Relaxed structures: Fm-3m Na2O(111) on R-3m Ba3As2O8(0001)

7 cells of Na2O(111) on 3 of Ba3As2O8(0001), with [2-31] along [10-10]; the film is strained by −2.5% and −2.5% in the plane and +2.1% along its normal. The learned potential PET-MAD placed the film on the substrate, for up to three pairs of terminations. DFT then relaxed up to 6 Å on each side of the interface, with the rest of the substrate held and the rest of the film rigid, and the same atoms of each slab alone.

The interface (18 As, 27 Ba, 84 Na and 114 O atoms), relaxed in r2SCAN+rVV10:
243
Lattice="0 9.9625 0 -8.6278 -4.9813 0 0 0 51.84" pbc="T T F"
Ba -5.747 -0.002 6.518
Ba -8.623 4.979 6.518
Ba -2.872 4.979 6.518
O -2.89 0.076 6.946
O -5.766 5.057 6.946
O -0.015 5.057 6.946
O -7.117 -2.513 6.956
O -7.248 2.444 6.953
O -1.496 2.444 6.953
O -4.241 2.469 6.956
O -4.372 7.425 6.953
O -1.365 7.45 6.956
As -2.875 1.66 7.546
As -5.751 6.641 7.546
As 0.001 6.641 7.546
Ba -8.626 -1.656 9.032
Ba -2.874 -1.656 9.032
O -5.752 -0.003 8.974
Ba -5.75 3.325 9.032
O -2.876 4.978 8.974
O 0 9.959 8.974
O -2.876 1.651 9.242
O -5.752 6.632 9.242
O 0 6.632 9.242
As -5.752 0 10.667
As 0 0 10.667
As -2.876 4.981 10.667
O -7.14 -0.802 11.223
O -4.364 -0.801 11.223
O -1.388 -0.801 11.223
O -5.752 1.603 11.223
O 0 1.603 11.223
O -7.24 4.18 11.223
O -4.264 4.18 11.223
O -1.488 4.18 11.223
O -2.876 6.584 11.223
Ba -5.752 -3.321 11.791
Ba -2.876 1.66 11.791
Ba 0 6.642 11.791
Ba -2.876 -1.66 13.438
Ba -5.752 3.321 13.438
Ba 0 3.321 13.438
O -7.24 -4.18 14.006
O -5.752 -1.603 14.006
O -7.14 0.801 14.006
O -4.364 0.802 14.006
O -1.388 0.801 14.006
O -2.876 3.378 14.006
O -4.264 5.783 14.006
O -1.488 5.783 14.006
O 0 8.36 14.006
As -5.752 0 14.586
As 0 0 14.586
As -2.876 4.981 14.586
O -2.876 -1.66 16.017
O -5.752 3.321 16.017
O 0 3.321 16.017
Ba -5.752 -3.321 16.148
Ba -2.876 1.66 16.148
Ba 0 6.642 16.148
O -5.752 0 16.28
O 0 0 16.28
O -2.876 4.981 16.28
As -2.876 -1.66 17.711
As -5.752 3.321 17.711
As 0 3.321 17.711
O -7.24 -2.462 18.291
O -4.264 -2.462 18.291
O -2.876 -0.057 18.291
O -7.14 2.519 18.291
O -4.364 2.519 18.291
O -1.388 2.519 18.291
O -5.752 4.924 18.291
O 0 4.924 18.291
O -1.488 7.501 18.291
Ba -5.752 0 18.859
Ba 0 0 18.859
Ba -2.876 4.981 18.859
Ba -5.752 -3.321 20.506
Ba -2.876 1.66 20.506
Ba 0 6.642 20.506
O -5.753 1.71 21.01
O -7.146 4.128 21.012
O -4.356 4.125 21.016
O -8.62 -3.248 21.093
O -7.256 -0.859 21.095
O -4.247 -0.853 21.124
O -1.379 4.109 21.092
O -2.888 6.711 21.124
O -1.491 9.086 21.126
As -5.753 3.32 21.537
As -2.876 -1.66 21.734
As 0 3.321 21.704
O -5.841 -3.157 23.098
O -2.695 1.654 23.097
O -0.101 6.485 23.099
Ba -5.79 -0.102 23.237
Ba -0.068 0.088 23.238
O -5.758 3.315 23.209
Ba -2.76 5 23.238
O -2.878 -1.661 23.418
O -0.003 3.32 23.391
As -5.764 -3.288 24.768
As -2.841 1.657 24.768
As -0.02 6.616 24.77
O -4.279 0.927 25.283
O -8.56 3.246 25.282
O -4.412 5.794 25.279
O -7.234 0.919 25.394
O -2.927 3.239 25.393
O -7.09 5.809 25.396
O -5.763 -1.771 25.514
O -1.527 0.898 25.512
O -1.333 5.859 25.518
Ba -5.75 3.324 25.637
Ba -8.627 -1.659 26.365
Ba -2.875 -1.659 26.432
Na -5.606 -0.01 26.869
Na -2.94 5.112 26.867
Na -0.085 9.846 26.871
Na -7.752 1.909 27.578
Na -3.52 2.296 27.576
Na -5.979 5.769 27.58
O -5.752 3.327 28.241
O -3.653 0.226 28.42
O -4.116 6.694 28.415
O -0.858 8.037 28.416
O -7.981 -3.568 28.477
O -7.293 -0.136 28.476
O -1.982 3.72 28.477
Na -6.029 -2.014 28.935
Na -1.612 1.264 28.945
Na -0.988 5.755 28.924
Na -5.508 1.208 29.24
Na -7.712 4.175 29.24
Na -4.037 4.597 29.239
Na -2.874 -1.655 29.35
Na -8.627 -1.653 29.461
Na -8.087 -3.796 30.842
Na -7.043 -0.115 30.842
Na -3.361 0.489 30.807
Na -2.123 3.934 30.843
Na -4.491 6.817 30.806
Na -0.776 7.65 30.805
Na -5.752 3.327 30.867
O -6.568 -2.296 31.601
O -1.586 1.864 31.599
O -0.473 5.431 31.604
O -2.876 -1.655 31.687
O -5.37 1.224 31.667
O -7.765 4.048 31.666
O -4.121 4.71 31.666
Na -4.936 -0.939 32.449
Na -1.226 -0.228 32.447
Na -2.466 6.167 32.449
Na -7.426 1.914 32.488
Na -3.69 2.584 32.486
Na 0 3.326 32.498
Na -6.139 5.484 32.487
Na -6.574 -2.366 34.065
Na -2.876 -1.654 34.065
Na -5.341 1.192 34.065
Na -1.643 1.904 34.065
Na -7.806 4.039 34.065
Na -4.109 4.75 34.065
Na -0.411 5.462 34.065
O -4.931 -0.942 34.88
O -1.233 -0.231 34.88
O -7.396 1.904 34.88
O -3.698 2.616 34.88
O 0 3.327 34.88
O -6.163 5.462 34.88
O -2.465 6.174 34.88
Na -8.217 -3.789 35.691
Na -6.985 -0.231 35.691
Na -3.287 0.481 35.691
Na -5.752 3.327 35.691
Na -2.054 4.039 35.691
Na -4.52 6.885 35.691
Na -0.822 7.597 35.691
Na -4.93 -0.943 37.283
Na -1.233 -0.231 37.283
Na -7.395 1.904 37.283
Na -3.698 2.615 37.283
Na 0 3.327 37.283
Na -6.163 5.462 37.283
Na -2.465 6.173 37.283
O -8.217 -3.789 38.098
O -6.985 -0.231 38.098
O -3.287 0.481 38.098
O -5.752 3.327 38.098
O -2.055 4.039 38.098
O -4.52 6.886 38.098
O -0.822 7.597 38.098
Na -6.574 -2.366 38.909
Na -2.876 -1.654 38.909
Na -5.341 1.193 38.909
Na -1.644 1.904 38.909
Na -7.806 4.039 38.909
Na -4.109 4.75 38.909
Na -0.411 5.462 38.909
Na -8.217 -3.789 40.501
Na -6.984 -0.231 40.501
Na -3.287 0.481 40.501
Na -5.752 3.327 40.501
Na -2.054 4.039 40.501
Na -4.519 6.885 40.501
Na -0.822 7.597 40.501
O -6.575 -2.369 41.307
O -2.877 -1.658 41.307
O -5.342 1.189 41.307
O -1.645 1.9 41.307
O -7.807 4.035 41.307
O -4.11 4.747 41.307
O -0.412 5.458 41.307
Na -8.626 -1.655 42.114
Na -4.928 -0.943 42.114
Na -1.231 -0.232 42.114
Na -7.393 1.903 42.114
Na -3.696 2.615 42.114
Na -6.161 5.461 42.114
Na -2.463 6.173 42.114
Na -6.576 -2.372 43.697
Na -2.879 -1.66 43.697
Na -5.344 1.186 43.697
Na -1.646 1.898 43.697
Na -7.809 4.033 43.697
Na -4.111 4.744 43.697
Na -0.414 5.456 43.697
O -4.934 -0.948 44.522
O -1.236 -0.236 44.522
O -7.399 1.899 44.522
O -3.701 2.61 44.522
O -0.003 3.322 44.522
O -6.166 5.457 44.522
O -2.469 6.168 44.522
Na -8.216 -3.795 45.374
Na -6.984 -0.237 45.374
Na -3.286 0.474 45.374
Na -5.751 3.321 45.374
Na -2.054 4.033 45.374
Na -4.519 6.879 45.374
Na -0.821 7.591 45.374

The strained slab of Fm-3m Na2O(111) alone (84 Na and 42 O atoms), relaxed in r2SCAN+rVV10:
126
Lattice="0 9.9625 0 -8.6278 -4.9813 0 0 0 32" pbc="T T F"
Na -8.626 -1.654 7.103
Na -4.928 -0.943 7.103
Na -1.23 -0.232 7.103
Na -7.393 1.904 7.104
Na -3.695 2.615 7.104
Na -6.16 5.462 7.103
Na -2.462 6.173 7.104
O -8.214 -3.789 7.949
O -3.284 0.48 7.95
O -5.75 3.327 7.95
O -4.517 6.885 7.95
O -6.982 -0.231 7.95
O -2.052 4.038 7.95
O -0.82 7.596 7.95
Na -6.572 -2.366 8.762
Na -2.874 -1.654 8.763
Na -5.339 1.192 8.762
Na -1.641 1.904 8.762
Na -7.804 4.039 8.763
Na -4.107 4.751 8.762
Na -0.409 5.462 8.764
Na -8.217 -3.787 10.352
Na -6.985 -0.23 10.353
Na -3.287 0.482 10.352
Na -5.752 3.328 10.351
Na -2.055 4.04 10.353
Na -4.52 6.887 10.353
Na -0.822 7.598 10.352
O -6.574 -2.364 11.172
O -2.877 -1.652 11.172
O -5.341 1.194 11.172
O -1.644 1.906 11.172
O -7.807 4.04 11.172
O -4.109 4.752 11.172
O -0.412 5.464 11.172
Na -4.931 -0.94 11.988
Na -1.234 -0.229 11.988
Na -7.396 1.906 11.988
Na -3.699 2.618 11.989
Na -0.002 3.329 11.988
Na -6.164 5.464 11.988
Na -2.466 6.176 11.988
Na -6.576 -2.362 13.574
Na -2.879 -1.651 13.574
Na -5.344 1.196 13.574
Na -1.646 1.907 13.574
Na -7.809 4.042 13.574
Na -4.111 4.754 13.574
Na -0.414 5.465 13.574
O -4.933 -0.939 14.389
O -1.236 -0.227 14.389
O -7.399 1.908 14.389
O -3.701 2.619 14.389
O -0.003 3.331 14.389
O -6.166 5.466 14.389
O -2.468 6.177 14.389
Na -8.22 -3.785 15.2
Na -6.988 -0.227 15.2
Na -3.29 0.484 15.2
Na -5.755 3.331 15.2
Na -2.057 4.042 15.2
Na -4.522 6.889 15.2
Na -0.825 7.6 15.2
Na -4.933 -0.939 16.792
Na -1.236 -0.228 16.792
Na -7.398 1.907 16.792
Na -3.7 2.619 16.792
Na -0.003 3.33 16.792
Na -6.166 5.465 16.792
Na -2.468 6.177 16.792
O -8.22 -3.785 17.607
O -6.988 -0.227 17.607
O -3.29 0.485 17.607
O -5.755 3.331 17.607
O -2.058 4.043 17.607
O -4.523 6.889 17.607
O -0.825 7.601 17.607
Na -6.577 -2.362 18.417
Na -2.879 -1.651 18.417
Na -5.344 1.196 18.417
Na -1.647 1.908 18.417
Na -7.809 4.042 18.417
Na -4.112 4.754 18.417
Na -0.414 5.466 18.417
Na -8.22 -3.786 20.01
Na -6.987 -0.228 20.01
Na -3.29 0.484 20.01
Na -5.755 3.33 20.01
Na -2.057 4.042 20.01
Na -4.522 6.888 20.01
Na -0.825 7.6 20.01
O -6.578 -2.366 20.816
O -2.88 -1.654 20.816
O -5.345 1.192 20.816
O -1.647 1.904 20.816
O -7.81 4.039 20.816
O -4.113 4.75 20.816
O -0.415 5.462 20.816
Na -4.931 -0.94 21.623
Na -1.234 -0.228 21.623
Na -7.396 1.906 21.623
Na -3.699 2.618 21.623
Na -0.001 3.33 21.623
Na -6.164 5.465 21.623
Na -2.466 6.176 21.623
Na -6.579 -2.368 23.205
Na -2.882 -1.657 23.205
Na -5.347 1.19 23.205
Na -1.649 1.902 23.205
Na -7.812 4.036 23.205
Na -4.114 4.748 23.205
Na -0.417 5.46 23.205
O -4.936 -0.944 24.031
O -1.239 -0.233 24.031
O -7.402 1.902 24.031
O -3.704 2.614 24.031
O -0.006 3.325 24.031
O -6.169 5.46 24.031
O -2.471 6.172 24.031
Na -8.219 -3.792 24.883
Na -6.987 -0.234 24.883
Na -3.289 0.478 24.883
Na -5.754 3.324 24.883
Na -2.057 4.036 24.883
Na -4.522 6.883 24.883
Na -0.824 7.594 24.883
